Relaxed structures: Fm-3m NbC(100) on P42/nmc Nb4O5(100)

6 cells of NbC(100) on 2 of Nb4O5(100), with [011] along [010]; the film is strained by +5.0% and +1.1% in the plane and −0.9% along its normal. The learned potential PET-MAD placed the film on the substrate, for up to three pairs of terminations. DFT then relaxed up to 6 Å on each side of the interface, with the rest of the substrate held and the rest of the film rigid, and the same atoms of each slab alone.

The interface (36 C, 68 Nb and 40 O atoms), relaxed in r2SCAN+rVV10:
144
Lattice="0 6.6448 0 -9.6003 0 0 0 0 38.4" pbc="T T F"
O -4.877 1.556 6.719
O -0.077 1.556 6.719
O -4.874 5.09 6.713
O -0.074 5.09 6.713
Nb -5.766 3.324 7.045
Nb -0.965 3.324 7.045
O -7.199 1.931 7.187
O -2.398 1.931 7.187
O -7.197 4.71 7.192
O -2.397 4.71 7.192
Nb -6.179 0 7.317
Nb -1.379 0 7.317
Nb -8.569 1.339 8.536
Nb -3.768 1.339 8.536
Nb -8.569 5.304 8.535
Nb -3.769 5.304 8.535
O -9.566 3.32 8.662
O -4.766 3.32 8.662
Nb -6.186 0.003 9.93
Nb -1.386 0.003 9.93
O -7.194 1.884 10.012
O -2.393 1.884 10.012
O -7.194 4.763 10.014
O -2.393 4.763 10.014
O -9.589 1.435 10.473
O -4.788 1.435 10.473
O -9.589 5.211 10.471
O -4.789 5.211 10.471
Nb -5.808 3.323 10.609
Nb -1.008 3.323 10.609
O -7.2 0 11.907
O -2.4 0 11.907
Nb -8.185 1.964 11.907
Nb -3.385 1.964 11.907
Nb -8.185 4.681 11.907
Nb -3.385 4.681 11.907
O -4.8 1.418 13.325
O 0 1.418 13.325
Nb -5.785 3.322 13.265
Nb -0.985 3.322 13.265
O -4.8 5.227 13.325
O 0 5.227 13.325
Nb -6.222 0 13.81
O -7.214 1.899 13.806
O -2.392 1.902 13.806
O -7.214 4.746 13.806
O -2.392 4.743 13.806
Nb -1.414 0 13.879
Nb -8.622 1.341 15.244
Nb -3.776 1.36 15.219
Nb -8.622 5.304 15.244
Nb -3.776 5.285 15.219
O -4.841 3.322 15.267
O -0.152 3.322 15.422
Nb -6.178 0 16.46
Nb -1.397 0 16.617
O -7.146 1.888 16.566
O -7.146 4.756 16.565
O -2.341 1.913 16.667
O -2.341 4.731 16.667
O -4.817 1.429 17.062
O -4.818 5.216 17.061
Nb -5.786 3.322 17.199
O -9.586 1.435 17.256
Nb -0.915 3.322 17.309
O -9.586 5.21 17.256
O -2.685 0 18.45
O -6.646 0 18.503
Nb -7.955 1.726 18.534
Nb -3.548 1.879 18.524
Nb -3.547 4.765 18.524
Nb -7.955 4.918 18.534
C -0.989 1.671 20.439
Nb -5.85 3.322 20.418
C -0.989 4.973 20.439
C -4.171 1.634 20.521
C -4.17 5.01 20.521
C -7.446 1.662 20.562
C -7.446 4.982 20.562
Nb -5.796 6.643 20.565
Nb -2.439 -0.001 20.676
Nb -9.097 3.323 20.711
Nb -2.482 3.322 20.743
Nb -9.085 6.644 20.752
Nb -4.224 1.671 22.73
C -5.796 3.322 22.698
Nb -4.224 4.973 22.731
C -5.803 6.644 22.709
C -8.981 0 22.815
C -2.603 -0.001 22.799
Nb -7.38 1.7 22.759
Nb -1.002 1.658 22.82
C -8.991 3.322 22.828
C -2.598 3.322 22.834
Nb -7.379 4.944 22.759
Nb -1.002 4.985 22.821
Nb -8.988 0.001 24.964
Nb -5.782 -0.001 24.96
Nb -2.611 0 24.958
C -7.39 1.662 24.994
C -4.207 1.663 24.987
C -1 1.662 25.005
Nb -8.991 3.321 24.986
Nb -5.79 3.322 25.009
Nb -2.623 3.321 24.986
C -7.389 4.981 24.994
C -4.207 4.98 24.988
C -1 4.981 25.006
C -8.999 0 27.199
C -5.799 0 27.199
C -2.599 0 27.199
Nb -7.399 1.661 27.199
Nb -4.199 1.661 27.199
Nb -0.999 1.661 27.199
C -8.999 3.322 27.199
C -5.799 3.322 27.199
C -2.599 3.322 27.199
Nb -7.399 4.983 27.199
Nb -4.199 4.983 27.199
Nb -0.999 4.983 27.199
Nb -8.997 0.001 29.38
Nb -5.797 0.001 29.38
Nb -2.597 0.001 29.38
C -7.397 1.661 29.441
C -4.197 1.661 29.441
C -0.997 1.661 29.441
Nb -8.997 3.323 29.38
Nb -5.797 3.323 29.38
Nb -2.597 3.323 29.38
C -7.397 4.983 29.441
C -4.197 4.983 29.441
C -0.997 4.983 29.441
Nb -7.396 1.664 31.48
Nb -4.196 1.664 31.48
Nb -0.996 1.664 31.48
Nb -7.396 4.986 31.48
Nb -4.196 4.986 31.48
Nb -0.996 4.986 31.48
C -8.994 3.321 31.672
C -5.794 3.321 31.672
C -2.594 3.321 31.672
C -8.994 6.643 31.672
C -5.794 6.643 31.672
C -2.594 6.643 31.672

The strained slab of Fm-3m NbC(100) alone (36 C and 36 Nb atoms), relaxed in r2SCAN+rVV10:
72
Lattice="0 6.6448 0 -9.6003 0 0 0 0 25.6" pbc="T T F"
C -7.505 1.659 7.249
C -4.305 1.659 7.249
C -1.105 1.659 7.249
C -7.505 4.981 7.249
C -4.305 4.981 7.249
C -1.105 4.981 7.249
Nb -9.105 3.321 7.408
Nb -5.905 3.321 7.408
Nb -2.705 3.321 7.408
Nb -9.105 6.644 7.408
Nb -5.905 6.644 7.408
Nb -2.705 6.644 7.408
Nb -7.505 1.659 9.523
Nb -4.305 1.659 9.523
Nb -1.105 1.659 9.523
C -9.106 3.321 9.452
C -5.905 3.321 9.452
C -2.705 3.321 9.452
Nb -7.505 4.982 9.523
Nb -4.305 4.982 9.523
Nb -1.105 4.982 9.523
C -9.106 6.644 9.452
C -5.905 6.644 9.452
C -2.705 6.644 9.452
C -7.505 1.658 11.715
C -4.305 1.658 11.715
C -1.105 1.658 11.715
Nb -9.105 3.321 11.673
Nb -5.905 3.321 11.673
Nb -2.705 3.321 11.673
C -7.505 4.981 11.715
C -4.305 4.981 11.715
C -1.105 4.981 11.715
Nb -9.105 6.643 11.673
Nb -5.905 6.643 11.673
Nb -2.705 6.643 11.673
Nb -7.506 1.659 13.908
Nb -4.306 1.659 13.908
Nb -1.106 1.659 13.908
C -9.106 3.321 13.908
C -5.906 3.321 13.908
C -2.706 3.321 13.908
Nb -7.506 4.982 13.908
Nb -4.306 4.982 13.908
Nb -1.106 4.982 13.908
C -9.106 6.643 13.908
C -5.906 6.643 13.908
C -2.706 6.643 13.908
Nb -9.104 -0.001 16.089
Nb -5.904 -0.001 16.089
Nb -2.704 -0.001 16.089
Nb -9.104 3.322 16.089
Nb -5.904 3.322 16.089
Nb -2.704 3.322 16.089
C -7.504 1.66 16.151
C -4.304 1.66 16.151
C -1.104 1.66 16.151
C -7.504 4.982 16.151
C -4.304 4.982 16.151
C -1.104 4.982 16.151
Nb -7.503 1.663 18.189
Nb -4.303 1.663 18.189
Nb -1.103 1.663 18.189
Nb -7.503 4.985 18.189
Nb -4.303 4.985 18.189
Nb -1.103 4.985 18.189
C -9.101 3.32 18.381
C -5.901 3.32 18.381
C -2.701 3.32 18.381
C -9.101 6.642 18.381
C -5.901 6.642 18.381
C -2.701 6.642 18.381

The interface (36 C, 68 Nb and 40 O atoms), relaxed in r2SCAN+rVV10:
144
Lattice="0 6.6448 0 -9.6003 0 0 0 0 40.32" pbc="T T F"
O -8.12 6.622 7.28
O -3.32 6.622 7.28
Nb -8.05 1.698 8.241
Nb -3.25 1.698 8.241
Nb -8.053 4.892 8.236
Nb -3.252 4.892 8.236
Nb -5.69 3.324 9.329
Nb -0.889 3.324 9.329
O -9.584 1.414 9.478
O -4.784 1.414 9.478
O -9.579 5.229 9.48
O -4.779 5.229 9.48
Nb -6.242 0 10.121
Nb -1.442 0 10.121
O -7.124 1.943 10.058
O -2.324 1.943 10.058
O -7.128 4.702 10.054
O -2.328 4.702 10.054
O -4.912 3.321 11.306
O -0.112 3.321 11.306
Nb -8.612 1.362 11.417
Nb -3.812 1.362 11.417
Nb -8.612 5.282 11.419
Nb -3.812 5.282 11.419
Nb -6.224 0.002 12.755
Nb -1.423 0.002 12.755
O -7.202 1.902 12.82
O -2.402 1.902 12.82
O -7.2 4.745 12.822
O -2.4 4.745 12.822
O -4.8 1.418 13.295
O 0 1.418 13.295
O -4.8 5.227 13.295
O 0 5.227 13.295
Nb -5.785 3.322 13.354
Nb -0.985 3.322 13.354
O -7.2 0 14.712
O -2.4 0 14.712
Nb -8.185 1.964 14.712
Nb -3.385 1.964 14.712
Nb -8.185 4.681 14.712
Nb -3.385 4.681 14.712
Nb -5.811 3.322 16.041
O -4.829 1.415 16.098
Nb -0.957 3.322 16.065
O -4.829 5.228 16.098
O -9.557 1.429 16.177
O -9.557 5.216 16.177
Nb -1.361 0 16.627
O -2.385 1.892 16.558
O -2.385 4.753 16.558
Nb -6.241 0 16.712
O -7.199 1.901 16.666
O -7.199 4.743 16.666
Nb -3.803 1.363 17.973
O -4.843 3.322 18.002
Nb -3.803 5.281 17.973
O -9.58 3.322 18.061
Nb -8.577 1.357 18.163
Nb -8.577 5.287 18.162
O -2.354 1.946 19.163
O -2.354 4.698 19.163
Nb -1.504 0 19.318
Nb -6.106 6.644 19.445
O -7.172 1.858 19.654
O -7.172 4.784 19.653
O -4.682 1.53 19.857
O -0.132 1.474 19.922
Nb -5.755 3.323 19.874
Nb -1.097 3.323 19.882
O -4.681 5.113 19.858
O -0.131 5.171 19.921
C -2.196 3.323 21.814
C -2.32 6.643 21.77
C -5.541 3.321 21.888
C -5.56 6.643 21.947
Nb -3.904 1.532 21.964
C -8.757 3.321 21.959
Nb -3.892 5.097 21.966
C -8.669 6.644 22.037
Nb -0.66 1.535 22.069
Nb -7.201 1.634 22.068
Nb -7.197 5.014 22.07
Nb -0.657 5.107 22.071
C -3.915 1.655 24.094
Nb -5.526 3.315 24.115
Nb -2.326 3.317 24.075
C -3.914 4.985 24.093
Nb -8.678 0.002 24.236
Nb -5.495 0.001 24.171
Nb -2.326 0.002 24.169
C -0.712 1.646 24.19
C -7.118 1.658 24.172
Nb -8.739 3.317 24.175
C -7.117 4.984 24.171
C -0.711 4.995 24.191
Nb -3.91 1.668 26.32
Nb -3.91 4.974 26.319
Nb -7.102 1.677 26.353
Nb -0.731 1.68 26.358
C -8.721 3.321 26.391
C -5.505 3.32 26.363
C -2.316 3.32 26.357
Nb -7.103 4.965 26.351
Nb -0.73 4.961 26.357
C -8.712 6.642 26.412
C -5.51 6.642 26.38
C -2.324 6.642 26.373
C -7.115 1.659 28.579
C -3.915 1.659 28.579
C -0.715 1.659 28.579
Nb -8.715 3.32 28.579
Nb -5.515 3.32 28.579
Nb -2.315 3.32 28.579
C -7.115 4.982 28.579
C -3.915 4.982 28.579
C -0.715 4.982 28.579
Nb -8.715 6.643 28.579
Nb -5.515 6.643 28.579
Nb -2.315 6.643 28.579
Nb -7.112 1.66 30.76
Nb -3.912 1.66 30.76
Nb -0.712 1.66 30.76
C -8.713 3.321 30.822
C -5.513 3.321 30.822
C -2.312 3.321 30.822
Nb -7.112 4.983 30.76
Nb -3.912 4.983 30.76
Nb -0.712 4.983 30.76
C -8.713 6.643 30.822
C -5.513 6.643 30.822
C -2.312 6.643 30.822
Nb -8.711 0.001 32.86
Nb -5.511 0.001 32.86
Nb -2.311 0.001 32.86
Nb -8.711 3.324 32.86
Nb -5.511 3.324 32.86
Nb -2.311 3.324 32.86
C -7.11 1.658 33.053
C -3.91 1.658 33.053
C -0.71 1.658 33.053
C -7.11 4.981 33.053
C -3.91 4.981 33.053
C -0.71 4.981 33.053
